Relaxed structures: Fm-3m ZrO2(110) on P2/c NiWO4(120)

3 cells of ZrO2(110) on 1 of NiWO4(120), with [001] along [001]; the film is strained by −0.6% and −3.8% in the plane and +1.3% along its normal. The learned potential PET-MAD placed the film on the substrate, for up to three pairs of terminations. DFT then relaxed up to 6 Å on each side of the interface, with the rest of the substrate held and the rest of the film rigid, and the same atoms of each slab alone.

The interface (16 Ni, 130 O, 16 W and 33 Zr atoms), relaxed in r2SCAN+rVV10:
195
Lattice="4.89 0 0 -0.0401 10.7144 0 0 0 53.76" pbc="T T F"
O 0.711 5.124 7.236
O 4.346 8.455 7.353
Ni 0.626 6.974 7.801
O 1.527 2.332 8.195
W 1.45 4.073 8.484
O 2.759 10.478 8.501
O 3.063 4.756 8.649
O 2.135 7.769 8.788
W 3.605 9.003 8.879
Ni 1.275 0.723 9.441
O 4.682 7.123 9.706
O 0.288 9.588 9.759
O 4.431 1.648 9.926
O 0.574 4.386 10.018
Ni 3.745 5.429 10.395
W 1.246 7.885 10.736
O 2.782 8.948 10.863
O 2.008 6.321 11.128
O 2.957 3.675 11.166
O 2.145 1.015 11.286
W 3.71 2.065 11.461
Ni 1.262 4.473 11.977
O 4.434 5.591 12.347
O 0.451 8.313 12.272
O 4.605 0.383 12.351
O 0.374 2.723 12.379
Ni 3.644 9.368 12.735
W 1.253 1.059 13.246
O 2.817 2.132 13.438
O 2.912 7.599 13.586
O 1.978 10.174 13.58
O 2.114 4.926 13.729
W 3.678 6 13.92
Ni 1.222 8.422 14.333
O 4.423 9.459 14.736
O 0.487 1.475 14.826
O 4.559 4.284 14.767
O 0.351 6.651 14.795
Ni 3.688 2.512 15.229
W 1.232 4.935 15.642
O 2.796 6.008 15.833
O 2.932 0.761 15.982
O 1.998 3.336 15.976
O 2.094 8.802 16.125
W 3.657 9.876 16.316
Ni 1.242 1.584 16.73
O 4.444 2.621 17.132
O 0.467 5.351 17.222
O 4.538 8.16 17.163
O 0.332 10.527 17.191
Ni 3.667 6.388 17.625
W 1.212 8.811 18.038
O 2.776 9.884 18.229
O 2.912 4.637 18.378
O 1.978 7.212 18.372
O 2.113 1.964 18.521
W 3.678 3.037 18.712
Ni 1.222 5.46 19.125
O 4.423 6.497 19.528
O 4.559 1.322 19.559
O 0.351 3.688 19.587
O 0.447 9.227 19.618
Ni 3.647 10.264 20.021
W 1.232 1.973 20.434
O 2.796 3.046 20.625
O 1.998 0.373 20.768
O 2.892 8.513 20.774
O 2.094 5.84 20.917
W 3.653 6.903 21.104
Ni 1.183 9.316 21.47
O 4.408 10.389 21.927
O 0.499 2.413 22.032
O 4.552 5.185 21.956
O 0.324 7.554 21.968
Ni 3.7 3.463 22.477
W 1.2 5.842 22.888
O 2.757 6.921 23.047
O 2.913 1.738 23.196
O 2.014 9.755 23.217
O 2.032 4.273 23.292
W 3.647 0.125 23.47
Ni 1.294 2.565 24.086
O 4.494 8.994 24.271
O 0.368 6.293 24.365
O 0.253 0.792 24.451
O 4.573 3.641 24.601
Ni 3.582 7.146 24.858
W 1.192 9.556 25.049
O 2.754 10.676 25.279
O 1.993 8.082 25.542
O 2.984 5.598 26.032
O 2.551 2.675 26.11
W 3.961 4.044 26.264
Ni 4.01 0.961 26.417
O 0.505 10.128 26.644
O 0.018 2.507 27.129
O 0.443 4.968 27.087
O 3.044 0.512 28.049
Zr 1.796 2.29 28.174
O 2.954 4.172 28.22
Zr 1.773 6.127 28.162
O 0.48 7.743 28.203
O 2.915 7.831 28.179
Zr 1.569 9.496 28.428
O 0.786 0.669 28.93
O 0.74 3.04 29.841
O 0.415 5.854 29.873
Zr 4.112 7.657 29.886
O 2.807 6.012 30.046
Zr 4.021 0.491 30.056
O 3.046 2.286 30.097
Zr 3.994 4.198 30.131
O 0.376 9.37 30.137
O 2.824 9.519 30.102
O 0.312 0.715 31.788
Zr 1.595 2.412 31.833
O 2.784 4.188 31.845
O 2.753 0.564 31.941
Zr 1.559 5.991 31.901
O 0.279 7.64 31.871
O 2.747 7.765 31.912
Zr 1.584 9.49 31.919
O 0.312 4.203 31.959
Zr 4.039 0.607 33.702
O 0.371 2.394 33.702
O 2.804 2.389 33.701
Zr 4.026 4.178 33.702
O 0.358 5.965 33.702
O 2.791 5.961 33.701
Zr 4.013 7.749 33.702
O 0.345 9.537 33.702
O 2.777 9.533 33.701
O 0.366 0.604 35.522
O 2.823 0.608 35.522
Zr 1.588 2.392 35.522
O 0.352 4.175 35.522
O 2.81 4.18 35.522
Zr 1.574 5.964 35.522
O 0.339 7.747 35.522
O 2.796 7.751 35.522
Zr 1.561 9.535 35.522
Zr 4.039 0.607 37.342
O 0.371 2.394 37.343
O 2.804 2.389 37.342
Zr 4.026 4.178 37.342
O 0.358 5.965 37.343
O 2.791 5.961 37.342
Zr 4.013 7.749 37.342
O 0.345 9.537 37.343
O 2.777 9.533 37.342
O 0.366 0.604 39.162
O 2.823 0.608 39.163
Zr 1.588 2.392 39.163
O 0.352 4.175 39.162
O 2.81 4.18 39.163
Zr 1.574 5.964 39.163
O 0.339 7.747 39.162
O 2.796 7.751 39.163
Zr 1.561 9.535 39.163
Zr 4.039 0.607 40.983
O 0.371 2.394 40.983
O 2.804 2.389 40.982
Zr 4.026 4.178 40.983
O 0.358 5.965 40.983
O 2.791 5.961 40.982
Zr 4.013 7.749 40.983
O 0.345 9.537 40.983
O 2.777 9.533 40.982
Zr 1.589 2.394 42.729
Zr 1.576 5.965 42.729
Zr 1.562 9.537 42.729
O 0.381 0.604 42.792
O 2.835 0.607 42.796
O 0.367 4.175 42.792
O 2.822 4.178 42.796
O 0.354 7.747 42.792
O 2.808 7.75 42.796
O 0.353 2.392 44.608
O 2.797 2.389 44.605
O 0.34 5.964 44.608
O 2.784 5.96 44.605
O 0.326 9.535 44.608
O 2.77 9.532 44.605
Zr 4.033 0.604 44.767
Zr 4.019 4.176 44.767
Zr 4.006 7.747 44.767
Zr 1.581 2.39 46.221
Zr 1.568 5.962 46.221
Zr 1.555 9.533 46.221
O 0.4 0.602 46.473
O 2.795 0.607 46.467
O 0.387 4.173 46.473
O 2.782 4.178 46.467
O 0.374 7.745 46.473
O 2.768 7.749 46.467

The strained slab of Fm-3m ZrO2(110) alone (66 O and 33 Zr atoms), relaxed in r2SCAN+rVV10:
99
Lattice="4.89 0 0 -0.0401 10.7144 0 0 0 32" pbc="T T F"
O 0.396 0.609 6.871
O 2.793 0.613 6.872
O 0.383 4.181 6.871
O 2.78 4.184 6.872
O 0.369 7.752 6.871
O 2.767 7.755 6.872
Zr 1.587 2.397 7.107
Zr 1.574 5.968 7.107
Zr 1.56 9.54 7.107
Zr 4.039 0.611 8.563
Zr 4.025 4.182 8.563
Zr 4.012 7.754 8.563
O 0.364 2.398 8.724
O 2.809 2.395 8.724
O 0.35 5.97 8.724
O 2.796 5.966 8.724
O 0.337 9.541 8.724
O 2.782 9.538 8.724
O 0.365 0.61 10.54
O 2.826 0.613 10.54
O 0.352 4.181 10.54
O 2.812 4.184 10.54
O 0.339 7.753 10.54
O 2.799 7.756 10.54
Zr 1.588 2.397 10.598
Zr 1.575 5.969 10.598
Zr 1.561 9.54 10.598
Zr 4.04 0.612 12.358
O 0.372 2.399 12.358
O 2.805 2.395 12.358
Zr 4.026 4.183 12.358
O 0.358 5.971 12.358
O 2.791 5.966 12.358
Zr 4.013 7.755 12.358
O 0.345 9.542 12.358
O 2.778 9.538 12.358
O 0.366 0.609 14.178
O 2.823 0.614 14.179
Zr 1.588 2.398 14.178
O 0.353 4.181 14.178
O 2.81 4.185 14.179
Zr 1.575 5.969 14.178
O 0.34 7.752 14.178
O 2.797 7.756 14.179
Zr 1.561 9.54 14.178
Zr 4.04 0.612 15.999
O 0.372 2.399 15.999
O 2.805 2.395 15.998
Zr 4.026 4.183 15.999
O 0.358 5.971 15.999
O 2.791 5.966 15.998
Zr 4.013 7.755 15.999
O 0.345 9.542 15.999
O 2.778 9.538 15.998
O 0.366 0.609 17.819
O 2.823 0.614 17.819
Zr 1.588 2.398 17.819
O 0.353 4.181 17.819
O 2.81 4.185 17.819
Zr 1.575 5.969 17.819
O 0.34 7.752 17.819
O 2.797 7.756 17.819
Zr 1.561 9.54 17.819
Zr 4.04 0.612 19.639
O 0.372 2.399 19.64
O 2.805 2.395 19.639
Zr 4.026 4.183 19.639
O 0.358 5.971 19.64
O 2.791 5.966 19.639
Zr 4.013 7.755 19.639
O 0.345 9.542 19.64
O 2.778 9.538 19.639
O 0.381 0.609 21.449
Zr 1.589 2.399 21.385
O 0.368 4.181 21.449
Zr 1.576 5.971 21.385
O 0.355 7.752 21.449
Zr 1.562 9.542 21.385
O 2.835 0.612 21.453
O 2.822 4.184 21.453
O 2.809 7.755 21.453
O 0.353 2.398 23.264
O 2.797 2.394 23.261
O 0.34 5.969 23.264
O 2.784 5.966 23.261
O 0.327 9.541 23.264
O 2.771 9.537 23.261
Zr 4.033 0.61 23.423
Zr 4.02 4.181 23.423
Zr 4.006 7.753 23.423
Zr 1.582 2.396 24.877
Zr 1.568 5.967 24.877
Zr 1.555 9.539 24.877
O 0.401 0.608 25.13
O 2.796 0.612 25.123
O 0.387 4.179 25.13
O 2.782 4.183 25.123
O 0.374 7.75 25.13
O 2.769 7.755 25.123
